Relaxed surfaces of Mn5O8 (C2/m)

Miller indices refer to the conventional cell with roughly a = 10.3 Å, b = 5.7 Å, c = 4.9 Å, beta = 109.4°. A slab's termination, or an adsorbate's site, needn't be the most stable one. Unless it was free, the lattice is the bulk crystal's, which may come from another functional.

A (100) slab with O added as an adsorbate (Mn10O17, net moment 4 μB), relaxed in r2SCAN+U with the first 8 atoms held:
27
Lattice="4.876 0 0 0 5.7313 0 0 0 23.4531" pbc="T T F"
Mn 4.874 2.864 6.4
O 1.869 2.863 6.917
O 4.003 1.269 7.002
O 4.001 4.457 7.003
O 1.598 5.73 7.053
Mn 2.453 1.458 8.011
Mn 2.453 4.27 8.012
Mn 0.012 5.73 8.045
O 3.127 2.861 9.034
O 3.222 5.727 9.045
O 0.896 1.312 9.09
O 0.902 4.423 9.105
Mn 4.842 2.873 10.182
Mn 1.751 0.008 10.776
O 0.826 1.62 11.799
O 3.236 3.037 11.917
O 0.754 4.175 11.861
O 3.486 5.727 11.934
Mn 1.626 2.882 12.907
Mn 4.117 4.328 12.949
Mn 4.134 1.388 12.961
O 0.036 2.862 13.897
O 2.42 1.45 13.954
O 2.485 4.288 13.984
O 0.09 5.618 14.102
Mn 1.721 5.726 14.726
O 1.807 0.021 16.27
